Relaxed point defects in Ba2TiO4 (P21/c)

Each is one defect in a periodic cell, named by the atoms that it adds and removes. Nearby atoms may have rearranged, and its site needn't be the most stable one. Unless it was free, the lattice is the bulk crystal's, which may come from another functional.

One interstitial O atom (Ba16O33Ti8), loosely relaxed in r2SCAN:
57
Lattice="6.1478 -7.6821 0.0352 6.1478 7.6821 0.0352 0.6161 0 10.5391" pbc="T T T"
O 7.507 3.752 0.717
O 4.194 1.377 0.804
O 7.548 -3.938 0.859
Ti 7.794 -2.159 0.912
Ba 1.502 1.183 0.884
Ba 7.646 1.191 0.893
O 10.475 1.487 0.943
Ti 7.808 5.521 0.885
O 6.271 -1.337 1.509
O 6.286 6.323 1.505
O 9.239 -1.749 1.948
O 3.071 -1.807 1.95
Ba 4.905 -3.813 2.123
Ba 4.876 3.855 2.083
Ba 4.657 0.004 3.21
Ba 10.782 0.019 3.235
O 6.43 2.068 3.336
O 6.437 -5.609 3.46
O 3.267 2.524 3.802
O 9.361 2.544 3.831
Ba 8.066 -2.625 4.446
Ti 1.762 1.704 4.43
Ti 7.842 1.721 4.428
O 5.379 -2.433 4.525
O 2.062 -0.065 4.537
O 8.126 -0.056 4.531
Ba 8.007 5.067 4.469
O 5.322 5.267 4.525
Ba 4.927 -4.983 5.898
O 4.765 0.081 6.013
O 10.818 0.112 6.012
O 7.638 -5.257 6.12
O 7.491 2.461 6.066
Ba 4.811 2.667 6.082
Ti 5.005 -1.696 6.163
Ti 11.125 -1.649 6.193
O 3.439 -2.48 6.684
O 9.582 -2.472 6.734
O 6.385 -2.06 7.297
Ba 8.164 -0.023 7.332
O 6.373 5.718 7.292
Ba 2.131 -0.008 7.376
O 10.032 2.215 8.303
Ba 8.046 -3.856 8.511
Ba 7.919 3.89 8.452
O 3.728 1.783 8.584
O 9.818 0.999 9.105
O 6.683 1.348 9.13
O 6.724 -6.332 9.212
Ti 5.127 2.121 9.697
Ti 5.201 -5.54 9.756
O 8.667 -1.493 9.779
O 2.597 -1.408 9.752
Ba 5.306 -1.218 9.789
Ba 11.399 -1.219 9.827
O 5.385 3.896 9.832
O 5.516 -3.779 9.928

One interstitial O atom (Ba16O33Ti8, charge +2, atomic moments summing to 1.7 μB), loosely relaxed in r2SCAN:
57
Lattice="6.1478 -7.6821 0.0352 6.1478 7.6821 0.0352 0.6161 0 10.5391" pbc="T T T"
O 8.616 -3.994 0.433
O 7.201 3.728 0.606
O 7.247 -4.012 0.83
Ba 1.546 1.05 0.83
O 4.251 1.266 0.759
O 10.311 1.419 0.842
Ti 7.842 -2.084 0.903
Ba 7.63 1.189 0.872
Ti 7.712 5.507 0.864
O 6.284 -1.382 1.483
O 6.25 6.39 1.455
O 2.954 -1.954 1.966
O 9.151 -1.741 2.064
Ba 4.84 -3.835 2.211
Ba 4.887 3.875 2.239
Ba 4.643 -0.016 3.21
O 6.517 -5.635 3.26
Ba 10.802 0.038 3.27
O 6.468 2.021 3.318
O 3.281 2.5 3.805
O 9.42 2.504 3.858
Ti 1.746 1.709 4.381
Ti 7.88 1.701 4.432
O 5.356 -2.426 4.529
O 2.035 -0.055 4.533
O 5.35 5.264 4.539
Ba 8.047 -2.607 4.568
O 8.184 -0.058 4.613
Ba 8.046 5.06 4.558
O 4.732 0.096 5.998
O 7.565 -5.219 6.061
Ba 4.868 -5.021 6.077
O 10.895 0.096 6.058
O 7.576 2.466 6.069
Ba 4.895 2.653 6.074
Ti 5.06 -1.661 6.168
Ti 11.2 -1.667 6.219
O 3.531 -2.46 6.765
O 9.673 -2.468 6.832
O 6.486 -1.981 7.263
Ba 2.176 0.026 7.344
O 6.473 5.694 7.285
Ba 8.319 0.037 7.388
Ba 7.996 -3.86 8.354
Ba 8.06 3.841 8.386
O 3.812 1.95 8.589
O 9.947 1.918 8.631
O 6.664 1.328 9.101
O 6.707 -6.387 9.183
Ti 5.195 -5.529 9.738
Ba 5.311 -1.209 9.739
Ba 11.467 -1.144 9.744
Ti 5.196 2.137 9.742
O 2.599 -1.39 9.787
O 5.626 -3.76 9.938
O 8.751 -1.284 9.862
O 5.724 3.948 10.005

One interstitial O atom (Ba16O33Ti8, charge +1, atomic moments summing to 0.9 μB), loosely relaxed in r2SCAN:
57
Lattice="6.1478 -7.6821 0.0352 6.1478 7.6821 0.0352 0.6161 0 10.5391" pbc="T T T"
O 8.491 -4.025 0.427
Ba 1.543 1.027 0.807
O 4.237 1.324 0.767
O 10.344 1.385 0.838
O 7.634 3.748 0.752
O 7.149 -4.016 0.928
Ti 7.825 -2.099 0.902
Ba 7.638 1.221 0.851
Ti 7.822 5.52 0.912
O 6.29 -1.353 1.495
O 6.255 6.299 1.463
O 3.033 -1.755 2.015
O 9.161 -1.757 2.034
Ba 4.94 3.847 2.126
Ba 4.737 -3.82 2.203
Ba 4.667 0.02 3.222
O 6.504 -5.628 3.26
Ba 10.819 0.021 3.256
O 6.483 2.055 3.347
O 3.273 2.536 3.797
O 9.432 2.504 3.895
Ti 1.742 1.729 4.375
Ba 8.047 -2.608 4.542
O 5.356 -2.444 4.532
O 2.025 -0.036 4.549
Ti 7.887 1.707 4.456
O 5.344 5.271 4.515
O 8.177 -0.058 4.609
Ba 8.036 5.071 4.556
O 7.551 -5.193 6.05
O 4.737 0.085 5.989
O 10.888 0.097 6.049
Ba 4.848 -5.019 6.098
O 7.575 2.456 6.097
Ba 4.889 2.649 6.071
Ti 5.048 -1.675 6.168
Ti 11.189 -1.668 6.196
O 3.516 -2.476 6.763
O 9.657 -2.471 6.795
O 6.467 5.676 7.248
O 6.469 -1.988 7.273
Ba 2.166 0.006 7.343
Ba 8.305 0.04 7.395
Ba 8.04 -3.865 8.356
O 3.762 1.838 8.534
Ba 8.022 3.851 8.487
O 9.948 1.917 8.636
O 6.681 1.347 9.108
O 6.702 -6.387 9.154
Ti 5.201 -5.54 9.736
Ti 5.143 2.147 9.689
O 2.626 -1.382 9.79
Ba 5.326 -1.169 9.753
Ba 11.468 -1.219 9.765
O 5.649 -3.764 9.935
O 8.726 -1.307 9.851
O 5.511 3.904 9.875
